Relaxed surfaces of CrB2 (I41/amd)

Miller indices refer to the conventional cell with roughly a = 3.0 Å, c = 10.3 Å. A slab's termination, or an adsorbate's site, needn't be the most stable one. Unless it was free, the lattice is the bulk crystal's, which may come from another functional.

A (112) slab (24 B and 12 Cr atoms, net moment 18.1 μB), relaxed in r2SCAN:
36
Lattice="4.2592 0 0 0 5.5642 0 0 0 24.7722" pbc="T T F"
B 3.111 1.091 7.225
B 0.084 3.873 7.225
B 3.148 2.726 7.569
B 0.046 5.508 7.569
Cr 1.029 1.932 7.654
Cr 2.165 4.714 7.654
B 1.029 0.331 9.105
B 2.165 3.114 9.105
Cr 3.176 1.157 9.449
Cr 0.019 3.939 9.449
B 1.059 1.931 9.777
B 2.136 4.713 9.777
B 4.258 2.322 11.083
B 3.196 5.105 11.083
Cr 1.071 0.337 11.397
Cr 2.124 3.119 11.397
B 3.197 1.127 11.734
B 4.256 3.909 11.734
B 2.127 1.514 13.038
B 1.068 4.296 13.038
Cr 4.253 2.304 13.375
Cr 3.2 5.086 13.375
B 1.066 0.318 13.689
B 2.128 3.101 13.689
B 0.006 0.71 14.995
B 3.188 3.492 14.995
Cr 2.148 1.484 15.323
Cr 1.046 4.266 15.323
B 0.035 2.31 15.667
B 3.159 5.092 15.667
Cr 0.036 0.709 17.118
Cr 3.159 3.491 17.118
B 1.019 2.697 17.203
B 2.176 5.479 17.203
B 2.213 1.55 17.547
B 0.981 4.332 17.547

A (105) slab (28 B and 14 Cr atoms, net moment 24.1 μB), relaxed in r2SCAN:
42
Lattice="3.0117 0 0 -1.5059 9.1168 0 0 0 25.1787" pbc="T T F"
B 0 3.276 7.231
B 1.506 9.008 7.435
Cr 1.506 1.705 7.484
B 1.506 7.364 7.549
B 1.506 3.892 7.675
Cr 0 5.608 7.786
B 0 0.884 8.843
Cr 0 8.318 8.994
B 1.506 6.567 9.091
B 1.506 4.827 9.235
Cr 0 3.08 9.453
B 1.506 1.38 9.582
B 1.506 7.515 10.535
Cr 0 5.805 10.691
B 1.506 4.076 10.81
B 1.506 2.352 10.984
Cr 0 0.611 11.106
B 0 8 11.244
B 1.506 5.039 12.233
Cr 0 3.316 12.38
B 1.506 1.584 12.525
B 0 8.972 12.654
Cr 1.506 7.24 12.799
B 0 5.518 12.946
B 1.506 2.556 13.934
Cr 0 0.828 14.073
B 0 8.205 14.195
B 0 6.48 14.368
Cr 1.506 4.751 14.488
B 0 3.041 14.643
B 1.506 0.059 15.597
Cr 1.506 7.476 15.725
B 0 5.729 15.944
B 0 3.99 16.088
Cr 1.506 2.238 16.185
B 0 0.556 16.336
Cr 1.506 4.949 17.392
B 0 6.664 17.503
B 0 3.192 17.63
B 0 1.548 17.744
Cr 0 8.851 17.695
B 1.506 7.28 17.948

A (110) slab (40 B and 20 Cr atoms, net moment 23.3 μB), relaxed in r2SCAN:
60
Lattice="4.2592 0 0 0 10.2812 0 0 0 24.928" pbc="T T F"
B 3.19 6.899 7.24
B 3.199 8.522 7.24
Cr 1.065 7.711 7.291
B 0.048 5.92 8.01
B 2.082 9.502 8.01
B 2.056 0.865 8.249
B 0.073 4.276 8.249
Cr 2.166 5.224 8.339
Cr 4.223 10.198 8.339
B 3.185 1.715 9.146
B 3.204 3.426 9.146
Cr 1.065 2.57 9.193
B 1.049 6.853 9.3
B 1.08 8.569 9.3
Cr 3.194 7.711 9.401
B 4.231 0.864 10.318
B 2.157 4.277 10.318
Cr 0 5.164 10.321
Cr 2.13 10.258 10.321
B 2.126 6.002 10.379
B 0.003 9.419 10.379
B 1.062 1.71 11.358
Cr 3.194 2.57 11.361
B 1.067 3.431 11.358
Cr 1.065 7.711 11.427
B 3.192 6.852 11.451
B 3.196 8.57 11.451
B 2.121 0.855 12.436
B 0.008 4.286 12.436
Cr 0.002 0 12.464
Cr 2.128 5.141 12.464
B 0.008 5.996 12.492
B 2.121 9.426 12.492
B 3.196 1.712 13.477
Cr 1.065 2.57 13.501
B 3.192 3.429 13.477
B 1.067 6.851 13.57
Cr 3.194 7.711 13.567
B 1.062 8.571 13.57
B 0.003 0.862 14.549
B 2.126 4.279 14.549
Cr 2.13 0.024 14.607
Cr 0 5.117 14.607
B 2.157 6.004 14.61
B 4.231 9.418 14.61
Cr 3.194 2.57 15.527
B 1.08 1.712 15.628
B 1.049 3.428 15.628
Cr 1.065 7.711 15.735
B 3.204 6.855 15.782
B 3.185 8.567 15.782
Cr 4.223 0.083 16.589
Cr 2.166 5.057 16.589
B 0.073 6.005 16.679
B 2.056 9.416 16.679
B 2.082 0.779 16.918
B 0.048 4.361 16.918
Cr 1.065 2.57 17.637
B 3.199 1.759 17.688
B 3.19 3.382 17.688

A (213) slab (36 B and 18 Cr atoms, net moment 20.7 μB), relaxed in r2SCAN:
54
Lattice="5.5642 0 0 0.8151 6.6849 0 0 0 25.2485" pbc="T T F"
B 4.738 6.307 7.261
Cr 2.834 5.309 7.391
B 1.096 0.619 7.586
B 0.765 6.066 7.599
B 2.742 0.583 7.856
Cr 4.724 1.444 8.254
B 3.908 3.564 8.387
Cr 1.931 2.472 8.538
B 1.144 4.607 8.57
B 5.512 3.403 8.901
B 2.733 4.412 9.327
Cr 4.769 5.483 9.302
B 3.119 0.979 9.646
Cr 1.976 6.562 9.718
B 0.337 2.027 9.986
B 4.705 0.776 10.29
B 1.933 1.803 10.606
Cr 3.92 2.915 10.585
Cr 1.155 3.944 10.889
B 3.138 5.043 10.895
B 5.919 6.057 11.215
B 4.721 4.842 11.512
Cr 3.118 0.29 11.846
B 1.943 5.864 11.848
Cr 0.347 1.302 12.135
B 2.33 2.439 12.161
B 5.108 3.447 12.461
B 3.913 2.238 12.787
B 1.126 3.246 13.087
Cr 3.109 4.383 13.113
Cr 5.902 5.395 13.403
B 2.328 6.506 13.401
B 4.299 0.842 13.737
B 3.916 6.312 14.033
B 0.318 0.641 14.353
Cr 2.301 1.741 14.36
B 1.523 3.881 14.642
Cr 5.101 2.769 14.664
B 4.315 4.908 14.958
B 3.119 3.658 15.262
Cr 2.295 5.807 15.531
B 5.901 4.706 15.603
Cr 4.251 0.201 15.946
B 0.723 1.272 15.922
B 3.508 2.282 16.347
B 2.312 1.078 16.678
Cr 1.525 3.212 16.711
B 5.112 2.12 16.861
Cr 4.297 4.24 16.995
B 0.714 5.102 17.393
B 3.506 6.303 17.65
B 2.36 5.065 17.662
Cr 0.622 0.375 17.858
B 5.097 6.062 17.987

A (110) slab (20 B and 10 Cr atoms, net moment 16.7 μB), relaxed in r2SCAN:
30
Lattice="4.2592 0 0 -2.1296 5.1406 0 0 0 23.8632" pbc="T T F"
B 1.008 1.749 7.211
B 1.121 3.392 7.211
Cr -1.065 2.57 7.373
B 2.126 0.853 8.116
B 0.004 4.287 8.116
Cr 0 0 8.179
B 3.178 1.696 9.29
Cr 1.065 2.57 9.326
B -1.048 3.444 9.29
Cr 2.13 0 10.336
B 0.003 0.856 10.33
B 2.127 4.285 10.33
B 1.063 1.711 11.406
Cr -1.065 2.57 11.395
B 1.067 3.43 11.406
Cr 0 0 12.468
B 2.131 0.859 12.457
B -0.002 4.281 12.457
B 3.192 1.715 13.533
Cr 1.065 2.57 13.527
B -1.062 3.426 13.533
Cr 2.13 0 14.537
B 0.017 0.874 14.573
B 2.113 4.266 14.573
B 1.068 1.717 15.747
Cr -1.065 2.57 15.684
B 1.061 3.424 15.747
Cr 0 0 16.49
B 2.186 0.821 16.653
B -0.056 4.319 16.653

A (104) slab (44 B and 22 Cr atoms, net moment 37.8 μB), relaxed in r2SCAN with the first 28 atoms held:
66
Lattice="3.0117 0 0 0 15.8376 0 0 0 25.033" pbc="T T F"
Cr 0 6.674 10.399
Cr 1.506 10.634 10.399
B 1.506 4.973 10.726
B 0 8.933 10.726
B 1.506 3.27 11.05
B 0 15.148 11.05
Cr 0 1.569 11.377
Cr 1.506 13.448 11.377
B 0 11.747 11.704
B 1.506 15.706 11.704
B 1.506 6.084 12.028
B 0 10.044 12.028
Cr 0 4.383 12.354
Cr 1.506 8.343 12.354
B 1.506 2.682 12.681
B 0 6.642 12.681
B 1.506 0.979 13.005
B 0 12.857 13.005
Cr 1.506 11.157 13.332
Cr 0 15.116 13.332
B 0 9.456 13.659
B 1.506 13.415 13.659
B 1.506 3.793 13.983
B 0 7.753 13.983
Cr 0 2.092 14.31
Cr 1.506 6.052 14.31
B 1.506 0.392 14.636
B 0 4.351 14.636
B 0 3.733 7.258
B 1.506 4.389 7.648
Cr 0 6.056 7.579
Cr 1.506 2.205 7.671
B 0 0.432 7.809
B 0 14.646 8.097
B 1.506 10.617 8.181
Cr 0 9.036 8.542
Cr 1.506 12.942 8.529
B 0 11.26 8.581
B 1.506 7.274 8.699
B 0 1.563 9.11
B 1.506 5.549 9.081
Cr 1.506 15.748 9.424
Cr 0 3.821 9.481
B 0 14.036 9.722
B 1.506 2.141 9.781
B 1.506 8.367 10.05
B 0 12.325 10.049
B 0 10.577 14.936
B 1.506 14.516 14.989
Cr 1.506 8.907 15.237
Cr 0 12.806 15.282
B 0 7.201 15.629
B 1.506 11.148 15.61
B 0 5.491 15.948
B 1.506 1.454 16.05
Cr 1.506 3.786 16.163
Cr 0 15.599 16.201
B 1.506 13.896 16.608
B 0 2.002 16.747
B 1.506 12.279 16.912
Cr 0 10.49 17.043
B 0 8.3 17.095
Cr 1.506 6.597 17.163
B 1.506 8.964 17.468
B 0 4.899 17.561
B 0 3.324 17.676
